Relaxed structures: amorphous Hf49Al44Si7 oxynitride with 28% N

A learned potential made each cell by melting and quenching, and DFT then relaxed it at 0 K.

A cell of the glass, with its volume free (Al17Hf19N17O44Si3), relaxed in r2SCAN+rVV10:
100
Lattice="10.5732 0 0 0 10.5732 0 0 0 10.5732" pbc="T T T"
O 0.541 1.728 0.163
O 0.124 6.73 0.164
N 1.843 9.584 0.199
O 4.304 10.408 0.424
Al 1.375 5.488 0.531
Al 6.389 8 0.638
Hf 9.494 2.936 0.846
Al 7.059 0.393 0.945
O 5.328 4.594 0.939
N 3.222 2.595 0.965
N 7.956 4.284 1.083
Hf 0.13 10.469 1.09
O 6.091 1.893 1.229
N 8.76 0.96 1.335
Al 9.543 7.293 1.345
Hf 3.146 8.589 1.443
Si 3.913 4.013 1.504
O 0.285 4.385 1.527
O 7.761 7.251 1.555
O 2.806 5.201 1.716
O 5.08 8.002 1.834
Hf 4.358 1.124 1.947
O 10.202 8.702 2.203
Hf 6.614 3.651 2.426
O 6.339 10.328 2.459
O 1.987 7.423 2.831
O 0.904 0.513 2.939
N 3.511 9.924 2.942
O 9.414 2.852 2.952
O 4.492 3.617 3.004
O 9.65 6.301 2.969
Al 8.444 1.317 3.161
Al 10.373 4.341 3.268
Al 7.82 6.516 3.274
Al 2.527 5.826 3.428
Hf 5.394 9.134 3.703
O 7.038 2.15 3.883
O 1.512 4.424 3.951
N 7.172 4.927 3.968
Hf 0.225 7.916 4.016
O 4.342 1.466 4.125
N 9.037 10.511 4.187
Si 0.074 0.349 4.332
N 6.777 7.685 4.372
N 3.892 5.734 4.659
Hf 2.869 10.52 4.78
Hf 3.542 3.399 4.908
O 9.808 4.483 4.988
Al 5.903 1.608 5.167
O 0.197 1.698 5.204
O 1.274 6.59 5.201
N 0.944 9.615 5.158
Hf 5.868 5.998 5.351
O 9.346 7.688 5.397
Hf 7.968 9.28 5.446
N 6.229 10.348 5.399
Al 8.134 4.13 5.48
N 3.897 8.973 5.53
Al 0.748 4.961 5.794
O 2.732 1.645 5.926
N 5.214 3.255 6.033
Hf 3.114 7.164 6.082
O 2.176 4.072 6.457
O 7.535 5.474 6.522
Al 9.749 1.732 6.6
N 8.215 2.674 6.677
N 4.939 6.898 7.017
Al 0.439 9.524 6.956
O 9.579 0.011 7.107
Hf 5.368 9.165 7.139
Al 2.027 2.48 7.258
O 10.397 5.356 7.359
Hf 8.784 6.777 7.428
N 7.468 8.633 7.438
O 0.335 2.562 7.685
O 4.812 0.379 7.847
Al 5.093 3.599 7.82
O 2.255 7.102 7.925
O 10.233 8.222 7.899
O 1.723 9.834 8.088
Si 7.851 2.637 8.353
Al 10.528 4.085 8.539
O 4.044 4.657 8.68
O 2.715 1.954 8.791
Hf 8.455 9.777 8.843
N 6.511 3.471 8.852
Hf 4.059 6.61 8.95
O 4.235 8.712 8.88
O 7.919 1.105 8.952
O 8.327 6.243 9.228
Hf 3.397 10.521 9.185
O 9.077 3.425 9.304
Hf 1.115 8.154 9.458
O 1.268 4.246 9.744
Hf 6.941 5.031 10.095
O 5.802 6.794 10.064
O 9.863 9.248 10.184
Al 1.971 2.636 10.252
O 2.592 6.923 10.495
O 7.054 9.495 10.456

A cell of the glass, with its volume free (Al17Hf19N17O44Si3), relaxed in r2SCAN+rVV10:
100
Lattice="10.5002 0 0 0 10.5002 0 0 0 10.5002" pbc="T T T"
N 10.005 1.086 0.11
N 4.988 6.213 0.157
O 7.851 3.01 0.339
Al 4.237 4.481 0.265
Hf 7.089 6.818 0.584
N 4.731 0.63 0.741
O 0.92 7.178 0.748
Al 6.381 1.857 0.816
N 8.846 8.255 0.764
O 1.06 4.502 0.909
Al 1.781 8.703 1.145
N 5.888 8.649 1.191
O 8.848 5.658 1.253
Hf 9.645 3.768 1.352
Hf 9.299 10.186 1.395
O 3.465 4.827 1.829
Al 9.902 7.002 1.819
N 7.487 0.65 1.935
Al 4.32 9.687 1.851
O 0.674 9.753 1.979
Hf 4.474 6.572 2.214
O 5.698 2.723 2.322
O 6.422 6.008 2.312
N 3.212 8.271 2.253
O 0.751 2.502 2.436
Al 6.685 9.597 2.56
O 2.949 0.368 2.731
Al 4.439 1.522 2.823
Hf 1.848 4.069 2.912
N 8.431 3.13 3.12
O 0.018 4.968 3.076
O 9.556 0.558 3.296
Si 8.179 1.474 3.281
Hf 1.075 0.744 3.384
O 9.998 7.639 3.448
N 5.192 10.326 3.431
Hf 6.731 4.292 3.486
O 3.363 2.701 3.668
O 7.46 8.828 3.903
O 4.545 5.573 4.17
O 8.085 5.632 4.297
Hf 3.324 9.148 4.388
O 1.342 9.549 4.551
O 7.494 1.011 4.702
Al 9.701 4.91 4.665
Al 0.614 7.916 4.819
O 5.027 8.123 4.94
N 1.707 4.211 5.093
Hf 8.379 7.477 5.148
N 6.062 3.508 5.226
N 2.497 7.372 5.25
Hf 4.027 3.748 5.34
Hf 6.155 9.994 5.319
O 0.7 1.289 5.365
Al 4.309 6.681 5.689
N 10.305 6.339 5.761
O 9.766 8.811 5.811
O 4.047 10.419 5.918
N 9.412 3.701 6.121
Hf 7.557 2.507 6.224
Hf 0.807 2.963 6.392
Hf 1.672 5.957 6.447
O 7.12 8.702 6.489
O 3.652 5.245 6.614
Hf 0.076 10.338 6.691
O 5.974 1.083 6.785
O 7.777 6.327 6.854
N 3.422 2.483 6.994
Si 4.345 1.055 7.092
O 8.798 0.996 7.192
O 1.778 9.58 7.287
O 5.058 6.94 7.491
Al 6.709 7.437 7.642
Hf 8.949 5.025 7.835
O 1.319 4.335 7.919
N 7.611 3.346 8.108
O 0.595 1.376 8.247
Al 2.86 3.438 8.483
O 2.246 7.051 8.536
O 4.267 0.426 8.608
Al 2.551 8.863 8.632
O 10.062 9.594 8.828
O 9.915 6.681 8.868
Al 4.085 6.663 9.034
Hf 8.715 1.799 9.055
O 7.269 8.266 9.137
O 4.188 8.511 9.283
O 3.215 4.949 9.383
O 7.372 5.641 9.413
Al 9.148 8.189 9.427
Si 0.564 0.308 9.539
Al 6.897 3.978 9.633
O 9.856 4.133 9.568
O 7.103 0.76 9.733
Hf 0.968 5.569 9.771
O 2.722 2.495 9.933
Hf 5.766 9.716 9.869
Al 3.34 0.915 10.081
N 1.997 9.981 10.093
O 5.414 3.283 10.237

A cell of the glass, with its volume free (Al17Hf19N17O42Si2), relaxed in r2SCAN+rVV10:
97
Lattice="10.4006 0 0 0 10.4006 0 0 0 10.4006" pbc="T T T"
Hf 6.876 4.903 0.032
Hf 5.368 8.114 0.154
O 1.394 8.709 0.235
Al 6.393 0.909 0.317
O 8.888 3.617 0.26
N 9.331 6.186 0.414
Si 10.124 4.694 0.704
Al 0.003 7.719 0.819
Al 8.483 9.722 0.845
O 3.851 1.41 0.868
O 3.87 6.672 0.996
N 6.59 9.53 0.957
N 6.539 6.583 1.138
O 3.867 9.257 1.069
O 3.171 3.788 1.219
Al 2.643 8.016 1.441
Al 4.594 2.748 1.775
N 5.907 4.115 1.832
O 1.231 2.025 1.856
Al 8.214 6.821 1.864
O 1.207 7.007 1.944
O 9.08 8.333 1.869
O 6.184 1.568 1.984
O 0.222 4.607 2.28
O 8.641 0.279 2.436
Hf 3.228 0.213 2.584
Hf 5.112 5.912 2.692
Al 6.927 2.941 2.863
Hf 6.644 9.917 3.007
Hf 2.123 3.623 3.129
N 8.632 2.957 3.217
Hf 10.003 1.461 3.312
O 3.681 2.277 3.31
N 2.832 8.598 3.299
N 3.112 5.441 3.471
O 8.23 6.135 3.482
O 5.727 7.903 3.457
O 1.549 0.485 3.832
N 4.858 0.059 3.859
Hf 1.713 7.007 3.953
Hf 9.462 4.51 4.119
O 6.043 2.927 4.392
O 0.66 3.198 4.41
O 7.829 9.024 4.39
N 5.584 5.654 4.846
Hf 4.237 8.646 4.925
O 0.272 5.928 5.044
Hf 7.078 7.179 5.085
Al 3.78 5.375 5.239
O 0.523 8.429 5.16
N 9.662 0.85 5.275
Hf 4.729 1.644 5.297
Al 6.337 4.169 5.59
N 3.462 3.604 5.72
Hf 1.185 10.229 5.669
O 8.065 4.595 5.77
N 2.974 6.997 5.801
O 6.676 0.939 5.873
O 3.384 10.289 5.965
Al 10.136 7.197 6.132
Hf 8.21 9.943 6.131
N 5.818 8.396 6.251
N 8.457 7.649 6.619
O 1.391 1.537 6.908
Al 9.944 1.757 6.903
Hf 1.948 3.419 6.998
O 10.311 3.689 7.016
O 6.044 3.376 7.14
Al 8.585 4.004 7.387
Al 2.191 7.367 7.45
O 9.966 10.179 7.436
O 4.624 1.402 7.475
O 2.045 9.152 7.623
Al 6.665 1.52 7.66
O 0.43 7.01 7.737
N 8.432 2.227 7.905
Si 6.073 8.762 7.867
Al 3.531 10.372 7.883
O 7.065 10.108 7.977
Al 4.814 3.09 8.453
O 8.068 5.177 8.579
Hf 8.637 7.15 8.67
O 4.687 9.221 8.67
N 2.995 3.389 8.771
O 2.959 6.607 8.779
N 6.695 7.625 8.961
Hf 0.76 9.912 9.067
O 2.524 0.566 9.231
O 6.009 2.064 9.431
O 5.136 4.658 9.507
O 0.259 1.447 9.693
Al 9.026 2.123 9.661
O 9.425 8.822 9.859
Hf 3.119 5.141 10.001
O 1.063 4.379 10.214
O 8.141 0.861 10.395
Hf 2.12 2.211 10.384

A cell of the glass, with its volume free (Al17Hf19N17O44Si3), relaxed in r2SCAN+rVV10:
100
Lattice="10.6249 0 0 0 10.6249 0 0 0 10.6249" pbc="T T T"
O 8.821 3.242 0.298
O 5.836 1.117 0.396
O 9.422 0.409 0.469
O 3.841 3.565 0.598
O 1.032 1.991 0.661
Hf 7.897 5.099 0.904
O 10.334 8.402 0.924
O 3.675 6.312 1.024
Al 9.895 2.029 1.106
N 7.343 9.057 1.147
O 6.128 3.998 1.201
Al 5.148 2.494 1.348
O 1.251 4.583 1.33
O 3.712 8.83 1.492
Al 6.663 0.043 1.598
Al 9.079 9.76 1.912
O 9.608 5.677 2.008
Hf 1.787 9.271 2.033
O 3.727 1.605 2.059
Hf 2.433 3.246 2.121
Hf 5.544 8.03 2.133
O 6.57 6.171 2.188
Al 10.377 7.239 2.334
O 8.011 0.619 2.578
O 0.105 10.428 2.619
Al 3.043 6.345 2.684
O 9.706 2.626 2.767
O 5.542 10.054 2.846
N 1.514 7.447 2.947
O 5.969 2.374 3.042
O 7.852 4.074 3.242
Al 9.627 4.397 3.256
N 3.498 4.605 3.345
O 9.243 8.34 3.254
Al 7.883 2.201 3.418
Hf 5.852 4.619 3.365
Hf 4.282 0.642 3.715
N 4.321 7.337 3.689
O 1.73 2.195 3.765
N 2.485 10.19 3.808
Al 0.879 0.595 3.987
O 6.906 7.944 4.395
O 0.177 4.436 4.566
O 8.956 6.154 4.566
Si 8.492 7.736 4.597
Hf 2.808 8.465 4.979
Al 3.609 5.087 5.144
O 7.993 2.071 5.194
Al 5.47 7.249 5.188
N 5.493 5.213 5.294
O 5.072 1.281 5.352
N 0.161 1.029 5.623
Hf 1.23 2.933 5.613
O 2.901 6.609 5.823
O 4.562 8.986 5.821
N 9.096 8.258 6.123
Hf 9.807 5.31 6.196
Al 9.262 1.647 6.444
N 2.615 4.223 6.444
N 1.403 9.127 6.428
Hf 6.527 1.458 6.62
O 2.548 1.604 6.695
O 8.189 0.013 6.784
O 10.189 3.374 6.836
Al 1.301 0.32 6.936
O 5.869 7.112 6.95
Si 0.064 8.233 6.889
O 8.144 5.032 7.219
O 5.59 3.123 7.291
N 0.341 6.577 7.334
Hf 6.088 5.176 7.438
Si 8.408 9.172 7.488
Hf 3.626 3.037 7.796
Hf 2.496 6.04 7.769
Hf 5.196 8.884 7.801
O 8.161 2.167 7.853
O 5.517 0.379 7.977
O 3.553 7.701 8.252
N 9.933 8.846 8.408
N 7.17 8.767 8.521
N 0.728 0.841 8.619
N 4.237 5.025 8.564
Hf 8.572 3.763 8.892
O 1.888 3.619 9.093
O 3.491 1.616 9.38
N 6.912 4.779 9.528
O 10.167 4.934 9.527
Hf 10.283 6.959 9.475
Al 4.859 0.561 9.619
Al 1.751 1.928 9.665
O 4.484 9.516 9.653
N 1.652 6.542 9.777
Hf 0.074 10.12 9.873
Al 1.217 4.786 10.246
Al 7.186 8.082 10.216
Hf 3.311 7.934 10.293
O 8.438 6.804 10.423
Hf 4.976 5.148 10.466
O 5.564 7.281 10.51
O 1.837 9.421 10.542

A cell of the glass, with its volume free (Al17Hf19N17O44Si3), relaxed in r2SCAN+rVV10:
100
Lattice="10.6136 0 0 0 10.6136 0 0 0 10.6136" pbc="T T T"
Hf 5.815 6.314 0.006
O 4.122 1.134 0.393
Al 4.251 3.114 0.397
O 4.292 4.947 0.417
O 1.474 5.55 0.373
Hf 2.005 1.009 0.512
Hf 1.468 7.613 0.822
O 10.12 8.211 0.893
Al 7.409 0.37 0.968
Al 8.621 7.33 1.043
Al 9.765 1.986 1.066
O 6.08 9.907 1.266
Al 2.885 5.344 1.443
O 8.843 5.568 1.423
Al 4.969 8.546 1.416
N 1.579 9.732 1.4
O 9.068 0.384 1.519
Al 10.356 9.828 1.613
O 0.681 2.223 1.839
N 5.858 7.013 1.914
O 4.885 2.868 2.041
O 6.874 1.452 2.233
O 8.741 3.247 2.212
N 2.91 7.037 2.17
Hf 4.942 0.761 2.367
O 2.873 1.18 2.688
O 2.89 4.161 2.708
O 4.069 9.416 2.673
O 8.354 8.103 2.751
Si 9.155 4.678 3.05
Al 6.983 7.1 3.284
N 0.167 4.791 3.411
Hf 2.069 10.101 3.357
Al 7.676 2.476 3.482
Al 4.505 3.669 3.543
N 10.455 9.784 3.498
Hf 1.396 3.161 3.567
O 7.878 5.605 3.718
Hf 3.913 7.183 3.922
O 10.567 7.247 3.929
Si 9.521 8.439 3.96
O 4.806 5.326 4.059
O 6.264 3.274 4.341
O 5.235 0.756 4.454
O 8.307 1.08 4.46
O 0.911 1.322 4.477
O 8.818 3.559 4.601
Al 9.951 0.485 4.663
O 2.781 8.728 4.718
O 3.474 2.901 4.868
N 6.168 7.415 4.892
Hf 0.618 5.921 5.224
Hf 6.461 5.151 5.309
O 2.659 6.081 5.255
N 8.746 8.725 5.433
Al 4.109 1.423 5.645
N 1.052 3.743 5.701
Hf 6.852 1.012 5.968
Si 7.142 8.321 5.993
O 2.793 0.318 6.223
O 10.331 0.329 6.434
Al 2.423 9.155 6.375
Hf 9.368 3.686 6.535
Hf 3.049 4.45 6.548
Hf 1.257 1.884 6.618
O 6.595 9.797 6.551
O 9.904 5.702 6.742
O 5.059 4.607 6.809
N 0.864 8.225 6.84
N 7.624 4.763 6.942
Al 9.946 9.196 6.856
N 5.279 1.776 7.017
N 7.983 2.14 7.355
N 7.246 7.6 7.507
O 3.415 8.275 7.548
O 2.843 2.638 7.62
Hf 6.396 3.461 8.014
N 2.067 5.445 8.041
Al 1.917 7.269 8.016
N 0.03 2.706 8.056
Hf 8.329 6.12 8.316
O 9.031 9.745 8.281
Hf 4.218 1.226 8.752
Hf 9.272 1.211 8.779
Hf 7.098 9.166 8.893
O 5.143 10.02 8.853
Al 3.625 9.024 9.172
O 2.635 0.005 9.28
Hf 1.114 4.235 9.323
O 5.199 2.817 9.543
O 9.849 5.153 9.508
N 7.067 4.895 9.62
O 2.089 7.998 9.633
O 7.588 0.42 9.852
N 7.6 7.6 10.174
O 0.106 0.94 10.318
O 8.903 2.728 10.344
O 4.595 7.991 10.346
O 2.477 2.983 10.383
Al 8.582 4.441 10.6

A cell of the glass, with its volume free (Al17Hf19N17O44Si3), relaxed in r2SCAN+rVV10:
100
Lattice="10.6772 0 0 0 10.6772 0 0 0 10.6772" pbc="T T T"
Al 3.308 8.137 0.236
N 8.839 1.159 0.547
O 6.139 1.495 0.491
Hf 5.707 9.977 0.608
Al 2.425 0.355 0.787
O 0.362 3.251 0.902
N 10.432 8.478 1.028
Hf 7.627 2.649 1.243
O 0.993 5.754 1.172
O 3.639 6.563 1.201
Hf 8.412 8.166 1.231
O 6.851 6.43 1.255
O 3.217 1.772 1.569
N 2.878 9.393 1.552
N 0.731 0.656 1.721
Al 4.944 1.875 1.747
Al 10.318 4.587 1.785
O 8.535 4.564 1.939
Al 5.307 6.785 2.017
Si 2.424 5.77 2.119
O 5.427 8.532 2.074
Al 9.443 0.505 2.252
O 5.29 0.342 2.507
O 8.311 9.742 2.496
Hf 1.569 2.603 2.57
O 5.847 3.139 2.554
Hf 0.998 9.206 2.569
N 2.962 4.296 2.723
O 8.544 1.921 2.973
Al 7.625 5.65 3.114
O 8.384 7.227 3.101
O 2.06 6.929 3.198
O 0.109 3.928 3.329
Hf 4.078 9.7 3.36
N 5.768 5.837 3.544
O 10.19 10.455 3.802
O 0.029 8.027 4.002
Hf 4.591 4.126 4.078
N 2.234 9.932 4.339
Hf 8.894 8.794 4.427
O 4.116 8.103 4.506
N 1.49 2.07 4.573
Hf 8.02 2.762 4.697
O 8.236 4.888 4.655
Al 1.12 6.869 4.702
Al 0.84 0.367 4.79
O 6.81 8.776 5.005
Al 0.409 3.544 5.099
O 6.213 3.508 5.322
Hf 5.459 6.912 5.341
O 0.929 5.252 5.358
O 3.983 2.605 5.523
O 3.921 5.481 5.498
O 4.846 10.451 5.496
N 7.187 1.022 5.761
N 9.611 2.6 5.895
Si 6.426 10.135 5.894
O 9.371 7.014 6.076
Hf 3.123 8.995 6.132
O 9.107 9.74 6.149
Al 8.235 5.692 6.286
N 1.655 7.526 6.421
Hf 2.398 1.844 6.529
O 0.639 0.414 6.59
Hf 5.636 2.176 6.699
N 6.641 6.371 6.903
Hf 9.161 0.83 6.97
Hf 2.451 5.403 7.006
N 1.471 3.497 7.122
O 4.567 7.931 7.12
Al 0.001 7.151 7.216
O 6.564 9.724 7.484
O 8.838 4.626 7.58
N 2.856 10.374 7.606
Al 10.559 4.108 7.885
O 6.371 3.587 7.95
O 4.026 1.877 8.077
Al 5.704 5.206 8.06
O 3.969 5.195 8.193
O 0.576 5.75 8.274
Hf 0.909 9.859 8.449
O 7.715 1.485 8.466
Hf 6.067 8.057 8.48
Al 8.054 3.276 8.638
O 10.374 8.194 8.579
N 9.918 0.199 8.902
Si 3.358 0.629 8.919
O 9.898 3.012 9.066
O 6.353 6.164 9.409
Al 8.255 0.207 9.718
N 1.826 0.751 9.73
O 1.978 8.169 9.786
O 4.827 8.411 10.077
O 4.198 0.192 10.225
O 7.638 3.876 10.276
Hf 0.264 7.147 10.28
N 7.377 9.328 10.303
Hf 10.676 1.627 10.358
Al 7.53 5.6 10.554
O 9.058 6.447 10.562
